Relaxed structures: HfPdCuSi2

In HfPdCuSi2, every Si atom was replaced by Ga, Ge or Sn. Each began in the structure of HfPdCuSi2, and the atoms and the lattice relaxed within its symmetry.

HfPdCuSi2 (I-4m2), relaxed in LDA (VASP):
{"group": "I-4m2", "cell": {"a": 3.735, "c": 10.265}, "sites": [["Cu", "2d", 0, 0.5, 0.75], ["Hf", "2a", 0, 0, 0], ["Pd", "2c", 0, 0.5, 0.25], ["Si", "4e", 0, 0, 0.3905]]}

HfPdCuSi2 (I-4m2), relaxed in BEEF-vdW (VASP):
{"group": "I-4m2", "cell": {"a": 3.799, "c": 10.49}, "sites": [["Cu", "2d", 0, 0.5, 0.75], ["Hf", "2a", 0, 0, 0], ["Pd", "2c", 0, 0.5, 0.25], ["Si", "4e", 0, 0, 0.392]]}

HfPdCuSi2 (I-4m2), relaxed in r2SCAN+SOC (our DFT code):
{"group": "I-4m2", "cell": {"a": 3.777, "c": 10.36}, "sites": [["Cu", "2d", 0, 0.5, 0.75], ["Hf", "2a", 0, 0, 0], ["Pd", "2c", 0, 0.5, 0.25], ["Si", "4e", 0, 0, 0.3906]]}

HfPdCuSi2 (I-4m2), relaxed in HSE12s+SOC (our DFT code):
{"group": "I-4m2", "cell": {"a": 3.783, "c": 10.362}, "sites": [["Cu", "2d", 0, 0.5, 0.75], ["Hf", "2a", 0, 0, 0], ["Pd", "2c", 0, 0.5, 0.25], ["Si", "4e", 0, 0, 0.3909]]}

HfPdCuSi2 (I-4m2), relaxed in vdW-DF-cx (SIESTA):
{"group": "I-4m2", "cell": {"a": 3.782, "c": 10.387}, "sites": [["Cu", "2d", 0, 0.5, 0.75], ["Hf", "2a", 0, 0, 0], ["Pd", "2c", 0, 0.5, 0.25], ["Si", "4e", 0, 0, 0.391]]}

HfPdCuGa2 (I-4m2), unstable to distortion according to a learned potential, relaxed in PBEsol (our DFT code):
{"group": "I-4m2", "cell": {"a": 3.808, "c": 10.812}, "sites": [["Cu", "2d", 0, 0.5, 0.75], ["Ga", "4e", 0, 0, 0.3915], ["Hf", "2a", 0, 0, 0], ["Pd", "2c", 0, 0.5, 0.25]]}

HfPdCuGa2 (I-4m2), unstable to distortion according to a learned potential, relaxed in LDA (VASP):
{"group": "I-4m2", "cell": {"a": 3.771, "c": 10.711}, "sites": [["Cu", "2d", 0, 0.5, 0.75], ["Ga", "4e", 0, 0, 0.3917], ["Hf", "2a", 0, 0, 0], ["Pd", "2c", 0, 0.5, 0.25]]}

HfPdCuGa2 (I-4m2), unstable to distortion according to a learned potential, relaxed in BEEF-vdW (VASP):
{"group": "I-4m2", "cell": {"a": 3.854, "c": 11.148}, "sites": [["Cu", "2d", 0, 0.5, 0.75], ["Ga", "4e", 0, 0, 0.3928], ["Hf", "2a", 0, 0, 0], ["Pd", "2c", 0, 0.5, 0.25]]}

HfPdCuGa2 (I-4m2), unstable to distortion according to a learned potential, relaxed in r2SCAN+SOC (our DFT code):
{"group": "I-4m2", "cell": {"a": 3.827, "c": 10.858}, "sites": [["Cu", "2d", 0, 0.5, 0.75], ["Ga", "4e", 0, 0, 0.3914], ["Hf", "2a", 0, 0, 0], ["Pd", "2c", 0, 0.5, 0.25]]}

HfPdCuGa2 (I-4m2), unstable to distortion according to a learned potential, relaxed in HSE12s+SOC (our DFT code):
{"group": "I-4m2", "cell": {"a": 3.829, "c": 11.034}, "sites": [["Cu", "2d", 0, 0.5, 0.75], ["Ga", "4e", 0, 0, 0.3921], ["Hf", "2a", 0, 0, 0], ["Pd", "2c", 0, 0.5, 0.25]]}

HfPdCuGe2 (I-4m2), relaxed in PBEsol (our DFT code):
{"group": "I-4m2", "cell": {"a": 3.82, "c": 10.744}, "sites": [["Cu", "2d", 0, 0.5, 0.75], ["Ge", "4e", 0, 0, 0.39], ["Hf", "2a", 0, 0, 0], ["Pd", "2c", 0, 0.5, 0.25]]}

HfPdCuGe2 (I-4m2), relaxed in LDA (VASP):
{"group": "I-4m2", "cell": {"a": 3.786, "c": 10.662}, "sites": [["Cu", "2d", 0, 0.5, 0.75], ["Ge", "4e", 0, 0, 0.3902], ["Hf", "2a", 0, 0, 0], ["Pd", "2c", 0, 0.5, 0.25]]}

HfPdCuGe2 (I-4m2), relaxed in BEEF-vdW (VASP):
{"group": "I-4m2", "cell": {"a": 3.862, "c": 11.035}, "sites": [["Cu", "2d", 0, 0.5, 0.75], ["Ge", "4e", 0, 0, 0.3915], ["Hf", "2a", 0, 0, 0], ["Pd", "2c", 0, 0.5, 0.25]]}

HfPdCuGe2 (I-4m2), relaxed in r2SCAN+SOC (our DFT code):
{"group": "I-4m2", "cell": {"a": 3.839, "c": 10.801}, "sites": [["Cu", "2d", 0, 0.5, 0.75], ["Ge", "4e", 0, 0, 0.3902], ["Hf", "2a", 0, 0, 0], ["Pd", "2c", 0, 0.5, 0.25]]}

HfPdCuGe2 (I-4m2), relaxed in HSE12s+SOC (our DFT code):
{"group": "I-4m2", "cell": {"a": 3.845, "c": 10.806}, "sites": [["Cu", "2d", 0, 0.5, 0.75], ["Ge", "4e", 0, 0, 0.3904], ["Hf", "2a", 0, 0, 0], ["Pd", "2c", 0, 0.5, 0.25]]}

HfPdCuSn2 (I-4m2), unstable to distortion according to a learned potential, relaxed in PBEsol (our DFT code):
{"group": "I-4m2", "cell": {"a": 3.92, "c": 12.284}, "sites": [["Cu", "2d", 0, 0.5, 0.75], ["Hf", "2a", 0, 0, 0], ["Pd", "2c", 0, 0.5, 0.25], ["Sn", "4e", 0, 0, 0.3891]]}

HfPdCuSn2 (I-4m2), unstable to distortion according to a learned potential, relaxed in LDA (VASP):
{"group": "I-4m2", "cell": {"a": 3.883, "c": 12.193}, "sites": [["Cu", "2d", 0, 0.5, 0.75], ["Hf", "2a", 0, 0, 0], ["Pd", "2c", 0, 0.5, 0.25], ["Sn", "4e", 0, 0, 0.3893]]}

HfPdCuSn2 (I-4m2), unstable to distortion according to a learned potential, relaxed in BEEF-vdW (VASP):
{"group": "I-4m2", "cell": {"a": 3.947, "c": 12.846}, "sites": [["Cu", "2d", 0, 0.5, 0.75], ["Hf", "2a", 0, 0, 0], ["Pd", "2c", 0, 0.5, 0.25], ["Sn", "4e", 0, 0, 0.391]]}

HfPdCuSn2 (I-4m2), unstable to distortion according to a learned potential, relaxed in r2SCAN+SOC (our DFT code):
{"group": "I-4m2", "cell": {"a": 3.945, "c": 12.365}, "sites": [["Cu", "2d", 0, 0.5, 0.75], ["Hf", "2a", 0, 0, 0], ["Pd", "2c", 0, 0.5, 0.25], ["Sn", "4e", 0, 0, 0.389]]}

HfPdCuSn2 (I-4m2), unstable to distortion according to a learned potential, relaxed in HSE06 (our DFT code):
{"group": "I-4m2", "cell": {"a": 3.968, "c": 12.267}, "sites": [["Cu", "2d", 0, 0.5, 0.75], ["Hf", "2a", 0, 0, 0], ["Pd", "2c", 0, 0.5, 0.25], ["Sn", "4e", 0, 0, 0.3889]]}

HfPdCuSn2 (I-4m2), unstable to distortion according to a learned potential, relaxed in HSE12s+SOC (our DFT code):
{"group": "I-4m2", "cell": {"a": 3.961, "c": 12.307}, "sites": [["Cu", "2d", 0, 0.5, 0.75], ["Hf", "2a", 0, 0, 0], ["Pd", "2c", 0, 0.5, 0.25], ["Sn", "4e", 0, 0, 0.3891]]}

HfPdCuSn2 (I-4m2), unstable to distortion according to a learned potential, relaxed in vdW-DF-cx (SIESTA):
{"group": "I-4m2", "cell": {"a": 3.915, "c": 12.583}, "sites": [["Cu", "2d", 0, 0.5, 0.75], ["Hf", "2a", 0, 0, 0], ["Pd", "2c", 0, 0.5, 0.25], ["Sn", "4e", 0, 0, 0.3903]]}

HfPdCuGa2 (I-4m2), held on the lattice of HfPdCuSi2, relaxed in r2SCAN (our DFT code):
{"group": "I-4m2", "cell": {"a": 3.778, "c": 10.362}, "sites": [["Cu", "2d", 0, 0.5, 0.75], ["Ga", "4e", 0, 0, 0.3907], ["Hf", "2a", 0, 0, 0], ["Pd", "2c", 0, 0.5, 0.25]]}

HfPdCuGa2 (I-4m2), held on the lattice of HfPdCuSi2, relaxed in PBEsol (our DFT code):
{"group": "I-4m2", "cell": {"a": 3.761, "c": 10.325}, "sites": [["Cu", "2d", 0, 0.5, 0.75], ["Ga", "4e", 0, 0, 0.3908], ["Hf", "2a", 0, 0, 0], ["Pd", "2c", 0, 0.5, 0.25]]}

HfPdCuGa2 (I-4m2), held on the lattice of HfPdCuSi2, relaxed in LDA (VASP):
{"group": "I-4m2", "cell": {"a": 3.735, "c": 10.265}, "sites": [["Cu", "2d", 0, 0.5, 0.75], ["Ga", "4e", 0, 0, 0.391], ["Hf", "2a", 0, 0, 0], ["Pd", "2c", 0, 0.5, 0.25]]}

HfPdCuGa2 (I-4m2), held on the lattice of HfPdCuSi2, relaxed in BEEF-vdW (VASP):
{"group": "I-4m2", "cell": {"a": 3.799, "c": 10.489}, "sites": [["Cu", "2d", 0, 0.5, 0.75], ["Ga", "4e", 0, 0, 0.3915], ["Hf", "2a", 0, 0, 0], ["Pd", "2c", 0, 0.5, 0.25]]}

HfPdCuGa2 (I-4m2), held on the lattice of HfPdCuSi2, relaxed in r2SCAN+SOC (our DFT code):
{"group": "I-4m2", "cell": {"a": 3.777, "c": 10.36}, "sites": [["Cu", "2d", 0, 0.5, 0.75], ["Ga", "4e", 0, 0, 0.3907], ["Hf", "2a", 0, 0, 0], ["Pd", "2c", 0, 0.5, 0.25]]}

HfPdCuGa2 (I-4m2), held on the lattice of HfPdCuSi2, relaxed in HSE12s+SOC (our DFT code):
{"group": "I-4m2", "cell": {"a": 3.784, "c": 10.362}, "sites": [["Cu", "2d", 0, 0.5, 0.75], ["Ga", "4e", 0, 0, 0.3905], ["Hf", "2a", 0, 0, 0], ["Pd", "2c", 0, 0.5, 0.25]]}
